Relaxed structures from a DFT study of Sb on La's site in La2O3 (P-3m1)

They can include metastable forms and reference structures, such as a clean host or a free molecule. Learned potentials proposed many of the starting structures, and made any amorphous part.

A periodic cell (La47O72Sb), relaxed in r2SCAN:
120
Lattice="0 13.632 0 11.8057 -6.816 0 0 -6.816 -12.2535" pbc="T T T"
O 5.891 -7.95 -11.376
O 9.85 -7.95 -11.376
O 7.871 -4.546 -11.371
O 5.92 -1.15 -11.383
O 9.821 -1.15 -11.383
O 7.871 2.271 -11.356
O 11.788 -11.346 -11.331
O 3.925 -4.547 -11.322
O 1.967 -1.133 -11.34
O 0.011 2.269 -11.322
O 3.954 2.286 -11.331
O 1.969 5.683 -11.34
La 7.87 -9.079 -10.735
La 1.949 -5.677 -10.691
La 5.905 -5.678 -10.716
La 9.837 -5.678 -10.716
La 0.004 -2.258 -10.704
La 3.949 -2.262 -10.7
La 7.871 -2.284 -10.72
La 11.792 -2.262 -10.7
La 1.986 1.139 -10.691
La 5.912 1.107 -10.719
La 9.83 1.107 -10.719
La 3.932 4.558 -10.704
O 7.87 -6.889 -9.175
O 3.966 -6.845 -9.175
O 11.775 -6.845 -9.176
O 1.944 -3.401 -9.166
O 5.921 -3.41 -9.18
O 9.82 -3.41 -9.18
O 3.965 -0.003 -9.197
O 7.871 0.018 -9.191
O 11.776 -0.002 -9.197
O 1.992 3.415 -9.166
O 9.762 -10.164 -9.143
O 5.979 3.468 -9.143
La 9.845 -7.948 -7.717
La 3.947 -4.55 -7.683
La 7.871 -4.523 -7.686
La 11.795 -4.55 -7.683
La 1.957 -1.156 -7.677
La 5.902 -1.123 -7.671
La 9.839 -1.123 -7.671
La 3.932 2.271 -7.693
La 7.871 2.279 -7.725
La 1.979 5.66 -7.677
La 5.897 5.684 -7.717
La 0.004 9.087 -7.692
O 11.777 -9.08 -7.007
O 5.911 -5.702 -7.014
O 9.83 -5.702 -7.014
O 3.94 -2.275 -7.023
O 11.802 -2.275 -7.023
O 7.871 -2.248 -7.017
O 1.956 1.121 -7.05
O 5.929 1.156 -7.015
O 9.812 1.156 -7.015
O 3.964 4.552 -7.007
O 1.979 7.937 -7.05
O 7.871 4.553 -6.853
O 7.871 -4.5 -5.278
O 3.901 2.251 -5.293
O 0.034 9.067 -5.293
O 9.693 -8.034 -5.197
O 3.947 -4.552 -5.24
O 11.794 -4.552 -5.24
O 1.958 -1.152 -5.234
O 5.896 -1.117 -5.218
O 9.846 -1.117 -5.218
O 7.871 2.451 -5.204
O 6.049 5.598 -5.196
O 1.978 5.664 -5.234
Sb 7.871 4.55 -4.805
La 11.79 -9.128 -4.56
La 5.943 -5.674 -4.563
La 9.799 -5.674 -4.563
La 3.933 -2.279 -4.573
La 7.871 -2.247 -4.573
La 1.952 1.121 -4.586
La 5.881 1.178 -4.564
La 9.86 1.178 -4.563
La 0.003 4.537 -4.573
La 3.952 4.503 -4.56
La 1.983 7.938 -4.586
O 11.765 -6.846 -3.095
O 5.892 -3.424 -3.079
O 9.849 -3.423 -3.079
O 3.922 0.015 -3.068
O 7.871 0.08 -3.102
O 1.978 3.399 -3.076
O 0.013 6.831 -3.068
O 3.976 6.786 -3.095
O 1.958 10.215 -3.076
O 5.615 3.25 -3.012
O 10.125 3.251 -3.011
O 7.871 7.132 -3.013
La 7.871 -4.549 -1.559
La 11.791 -4.544 -1.551
La 1.954 -1.136 -1.551
La 5.89 -1.119 -1.566
La 9.851 -1.119 -1.566
La 7.871 2.277 -1.613
La 1.982 5.68 -1.551
La 5.913 5.666 -1.618
La 9.828 5.666 -1.618
La 3.95 9.088 -1.552
La 3.925 2.273 -1.546
La 0.011 9.09 -1.546
O 9.862 -5.705 -0.883
O 3.926 -2.269 -0.903
O 7.871 -2.225 -0.934
O 1.921 1.12 -0.875
O 5.921 1.131 -0.881
O 9.82 1.131 -0.881
O 0.009 4.547 -0.903
O 7.871 4.534 -0.94
O 3.938 4.571 -0.871
O 11.803 4.571 -0.871
O 2.015 7.936 -0.876
O 5.88 7.926 -0.883

A periodic cell (La47O72Sb, charge -2), relaxed in r2SCAN:
120
Lattice="0 13.632 0 11.8057 -6.816 0 0 -6.816 -12.2535" pbc="T T T"
O 7.952 -4.496 -11.522
O 11.755 -11.373 -11.383
O 9.86 -7.968 -11.428
O 11.772 -4.582 -11.359
O 1.986 -1.126 -11.358
O 5.905 -1.086 -11.414
O 9.805 -1.138 -11.39
O 3.912 2.226 -11.399
O 7.876 2.281 -11.405
O 1.874 5.631 -11.373
O 5.918 -8.087 -11.302
La 7.922 -9.081 -10.694
Sb 5.179 -5.992 -10.726
La 1.843 -5.751 -10.683
La 9.735 -5.715 -10.738
La -0.001 -2.275 -10.699
La 7.815 -2.325 -10.746
La 11.733 -2.317 -10.723
La 1.944 1.131 -10.697
La 9.796 1.125 -10.708
La 5.915 1.166 -10.707
La 3.861 4.469 -10.741
La 3.983 -2.14 -10.602
O 3.756 -4.426 -10.26
O 3.905 -7.043 -9.33
O 9.837 -10.236 -9.194
O 9.779 -3.413 -9.203
O 3.974 0.035 -9.223
O 11.784 -0.009 -9.242
O 7.885 0.077 -9.178
O 5.927 3.315 -9.185
O 1.966 3.374 -9.242
O 8.176 -7.017 -9.091
O 1.606 -3.19 -9.052
O 6.083 -2.994 -9.052
O 0.007 -0.02 -9.137
La 3.986 -4.476 -7.798
La 7.838 -4.487 -7.766
La 5.97 5.734 -7.799
La 11.795 -4.57 -7.698
La 1.882 -1.163 -7.662
La 9.85 -1.128 -7.701
La 3.977 2.255 -7.672
La 7.869 2.278 -7.656
La 11.804 2.322 -7.678
La 1.982 5.651 -7.727
La 9.821 -7.92 -7.636
La 5.944 -1.104 -7.628
O 2.029 7.955 -7.151
O 5.896 -5.631 -7.066
O 0.034 4.525 -7.088
O 3.979 4.544 -7.101
O 9.822 -5.619 -6.992
O 3.917 -2.261 -7.04
O 7.925 -2.234 -6.955
O 9.832 1.133 -7.005
O 1.974 1.153 -7.032
O 5.926 1.18 -6.966
O 7.847 4.532 -6.985
O 11.739 -9.095 -6.89
O 5.906 5.763 -5.356
O 7.845 -4.519 -5.255
O 9.937 -1.162 -5.296
O 1.983 5.682 -5.318
O 3.931 -4.534 -5.204
O 1.919 -1.16 -5.248
O 0.002 2.279 -5.237
O 3.961 2.254 -5.196
O 0.048 9.063 -5.226
O 9.813 -7.906 -5.132
O 5.888 -1.107 -5.139
O 7.876 2.282 -5.145
La 5.915 -5.651 -4.622
La 9.806 -5.625 -4.581
La 3.899 -2.26 -4.571
La 7.917 -2.229 -4.559
La 1.965 1.108 -4.598
La 9.857 1.097 -4.573
La 0.044 4.547 -4.604
La 3.993 4.564 -4.644
La 7.811 4.589 -4.57
La 1.988 7.933 -4.624
La 11.774 -9.11 -4.53
La 5.94 1.149 -4.476
O 8.156 -0.138 -3.21
O 5.825 3.705 -3.2
O 9.852 -3.408 -3.089
O 3.66 -0.074 -3.087
O 2.043 3.385 -3.055
O 0.082 6.761 -3.101
O 7.797 6.875 -3.094
O 1.961 10.211 -3.051
O 5.877 -3.364 -3.01
O 0.046 0.028 -3.005
O 9.877 3.385 -3.045
O 3.91 6.733 -3.041
O 5.965 1.138 -1.879
La 3.918 2.22 -1.684
La 11.8 -4.558 -1.565
La 7.837 -4.532 -1.577
La 9.868 -1.167 -1.599
La 1.942 -1.115 -1.552
La 7.962 2.3 -1.591
La 5.863 5.684 -1.578
La 9.827 5.69 -1.581
La 0.017 9.063 -1.567
La 3.916 9.074 -1.59
La 5.867 -1.171 -1.506
La 2.013 5.63 -1.54
O 9.875 1.094 -0.958
O 7.85 4.582 -0.995
O 9.817 -5.681 -0.934
O 3.898 -2.303 -0.899
O 7.864 -2.251 -0.921
O 0.051 4.516 -0.933
O 11.762 4.517 -0.913
O 1.965 7.919 -0.901
O 5.884 7.98 -0.924
O 1.987 1.202 -0.819
O 3.96 4.364 -0.758
